Relaxed surfaces of SnAs3Sb4 (P-3m1)

Miller indices refer to the conventional cell with roughly a = 4.1 Å, c = 32.0 Å. A slab's termination, or an adsorbate's site, needn't be the most stable one. Unless it was free, the lattice is the bulk crystal's, which may come from another functional.

A (0001) slab (6 As, 8 Sb and 2 Sn atoms), relaxed in r2SCAN:
16
Lattice="4.1367 0 0 -2.0683 3.5825 0 0 0 42.4057" pbc="T T F"
Sb 2.068 1.194 7.143
Sb 0 0 8.733
As 0 2.388 11.113
Sb 2.068 1.194 12.466
As 0 0 14.758
Sb 0 2.388 16.109
As 2.068 1.194 18.597
Sn 0 0 19.772
Sn 0 0 22.634
As 0 2.388 23.809
Sb 2.068 1.194 26.297
As 0 0 27.648
Sb 0 2.388 29.94
As 2.068 1.194 31.293
Sb 0 0 33.673
Sb 0 2.388 35.263
